Relaxed structures: F-43m BeS(110) on Pa-3 PtP2(110)

3 cells of BeS(110) on 1 of PtP2(110), with [1-1-2] along [001]; the film is strained by −4.1% and −4.1% in the plane and +2.5% along its normal. The learned potential PET-MAD placed the film on the substrate, for up to three pairs of terminations. DFT then relaxed up to 6 Å on each side of the interface, with the rest of the substrate held and the rest of the film rigid, and the same atoms of each slab alone.

The interface (33 Be, 44 P, 22 Pt and 33 S atoms), relaxed in r2SCAN+rVV10:
132
Lattice="5.7128 0 0 0 8.0792 0 0 0 56" pbc="T T F"
P 3.558 0.915 7.599
P 2.208 4.768 8.311
P 3.589 3.023 8.542
Pt 5.606 0.213 8.566
Pt 0.047 3.969 8.598
P 2.197 0.078 9.202
P 5.08 6.109 9.376
Pt 2.874 6.041 10.33
P 0.661 2.872 10.48
P 5.058 1.165 10.55
Pt 2.842 2.008 10.577
P 0.617 6.07 11.22
P 3.48 4.07 11.568
Pt 5.711 4.056 12.443
P 3.477 7.157 12.427
P 2.217 0.841 12.502
Pt 5.712 8.055 12.469
P 2.228 4.04 13.345
P 5.085 2.02 13.589
Pt 2.856 2.02 14.477
P 5.085 5.171 14.477
Pt 2.856 6.059 14.477
P 0.628 6.947 14.477
P 0.628 2.02 15.365
P 3.484 0 15.608
Pt 0 0 16.496
P 3.484 3.152 16.496
Pt 0 4.04 16.496
P 2.228 4.928 16.496
P 2.228 0 17.384
P 5.085 6.059 17.628
P 5.085 1.132 18.516
Pt 2.856 2.02 18.516
P 0.628 2.908 18.516
Pt 2.856 6.059 18.516
P 0.628 6.059 19.404
P 3.484 4.04 19.648
Pt 0 0 20.536
P 2.228 0.888 20.536
Pt 0 4.04 20.536
P 3.484 7.191 20.536
P 2.228 4.04 21.424
P 5.085 2.02 21.668
Pt 2.856 2.02 22.556
P 5.085 5.171 22.556
Pt 2.856 6.059 22.556
P 0.628 6.947 22.556
P 0.628 2.02 23.444
P 3.484 0 23.688
P 3.488 3.155 24.571
Pt 5.71 4.035 24.569
P 2.227 4.935 24.586
Pt 0 8.074 24.583
P 2.236 0.003 25.471
P 5.052 6.054 25.724
P 5.097 1.139 26.588
Pt 2.87 2.031 26.572
P 0.651 2.908 26.586
Pt 2.834 6.058 26.631
P 0.599 6.056 27.535
P 3.465 4.048 27.793
Pt 0.009 8.077 28.515
P 2.227 0.92 28.554
Pt 5.692 4.152 28.606
P 3.499 7.269 28.647
P 2.071 3.75 29.453
S 5.057 2.179 30.367
Be 1.4 1.615 30.514
Be 2.913 6.901 30.654
Be 4.983 4.242 30.773
S 0.994 7.545 30.756
S 3.041 4.903 30.953
Be 4.079 1.571 32.346
S 2.136 2.179 32.43
S 3.928 7.601 32.39
S 0.16 4.862 32.511
Be 0.127 6.915 32.475
Be 2.081 4.193 32.614
Be 1.184 1.526 34.187
S 4.952 2.17 34.171
Be 4.956 4.204 34.241
Be 3.047 6.958 34.193
S 1.102 7.569 34.21
S 3.041 4.904 34.269
Be 4.013 1.538 35.968
S 2.075 2.186 35.968
Be 2.109 4.231 35.968
S 0.171 4.879 35.968
Be 0.204 6.924 35.968
S 3.979 7.572 35.968
Be 1.157 1.538 37.731
S 4.932 2.186 37.731
Be 4.965 4.231 37.731
S 3.027 4.879 37.731
Be 3.061 6.924 37.731
S 1.123 7.572 37.731
Be 4.013 1.538 39.495
S 2.075 2.186 39.494
Be 2.109 4.231 39.495
S 0.171 4.879 39.494
Be 0.204 6.924 39.495
S 3.979 7.572 39.494
Be 1.157 1.538 41.257
S 4.932 2.186 41.257
Be 4.965 4.231 41.257
S 3.027 4.879 41.257
Be 3.061 6.924 41.257
S 1.123 7.572 41.257
Be 4.013 1.538 43.021
S 2.075 2.186 43.02
Be 2.109 4.231 43.021
S 0.171 4.879 43.02
Be 0.204 6.924 43.021
S 3.979 7.572 43.02
Be 1.155 1.535 44.752
S 4.925 2.18 44.793
Be 4.963 4.228 44.752
S 3.021 4.873 44.793
Be 3.059 6.921 44.752
S 1.116 7.566 44.793
S 2.078 2.184 46.511
S 0.174 4.877 46.511
S 3.983 7.57 46.511
Be 4.019 1.538 46.594
Be 2.115 4.231 46.594
Be 0.211 6.924 46.594
Be 0.881 1.34 47.902
Be 4.689 4.034 47.902
Be 2.785 6.727 47.902
S 4.86 2.135 48.42
S 2.956 4.828 48.42
S 1.051 7.521 48.42

The strained slab of F-43m BeS(110) alone (33 Be and 33 S atoms), relaxed in r2SCAN+rVV10:
66
Lattice="5.7128 0 0 0 8.0792 0 0 0 32" pbc="T T F"
S 4.84 2.153 7.064
S 2.935 4.846 7.064
S 1.031 7.539 7.064
Be 0.873 1.368 7.565
Be 4.681 4.061 7.565
Be 2.777 6.754 7.565
Be 3.996 1.557 8.888
Be 2.092 4.25 8.889
Be 0.188 6.943 8.888
S 2.052 2.202 8.98
S 0.148 4.895 8.98
S 3.956 7.588 8.98
Be 1.128 1.547 10.738
S 4.901 2.195 10.703
Be 4.937 4.24 10.738
S 2.997 4.888 10.703
Be 3.033 6.933 10.738
S 1.092 7.581 10.703
Be 3.992 1.552 12.473
S 2.054 2.2 12.473
Be 2.087 4.245 12.473
S 0.15 4.894 12.473
Be 0.183 6.939 12.473
S 3.958 7.587 12.473
Be 1.135 1.552 14.236
S 4.91 2.2 14.236
Be 4.944 4.245 14.236
S 3.006 4.894 14.236
Be 3.04 6.939 14.236
S 1.102 7.587 14.236
Be 3.992 1.552 16
S 2.054 2.2 15.999
Be 2.087 4.245 16
S 0.15 4.894 15.999
Be 0.183 6.939 16
S 3.958 7.587 15.999
Be 1.135 1.552 17.762
S 4.91 2.2 17.762
Be 4.944 4.245 17.762
S 3.006 4.894 17.762
Be 3.04 6.939 17.762
S 1.102 7.587 17.762
Be 3.992 1.552 19.526
S 2.054 2.2 19.525
Be 2.087 4.245 19.526
S 0.15 4.894 19.525
Be 0.183 6.939 19.526
S 3.958 7.587 19.525
Be 1.133 1.55 21.258
S 4.904 2.195 21.299
Be 4.942 4.243 21.258
S 3 4.888 21.299
Be 3.038 6.936 21.258
S 1.095 7.581 21.299
S 2.057 2.199 23.016
S 0.153 4.892 23.016
S 3.961 7.585 23.016
Be 3.998 1.552 23.099
Be 2.094 4.246 23.099
Be 0.19 6.939 23.099
Be 0.86 1.355 24.407
Be 4.668 4.048 24.407
Be 2.764 6.741 24.407
S 4.839 2.149 24.925
S 2.934 4.842 24.925
S 1.03 7.535 24.925
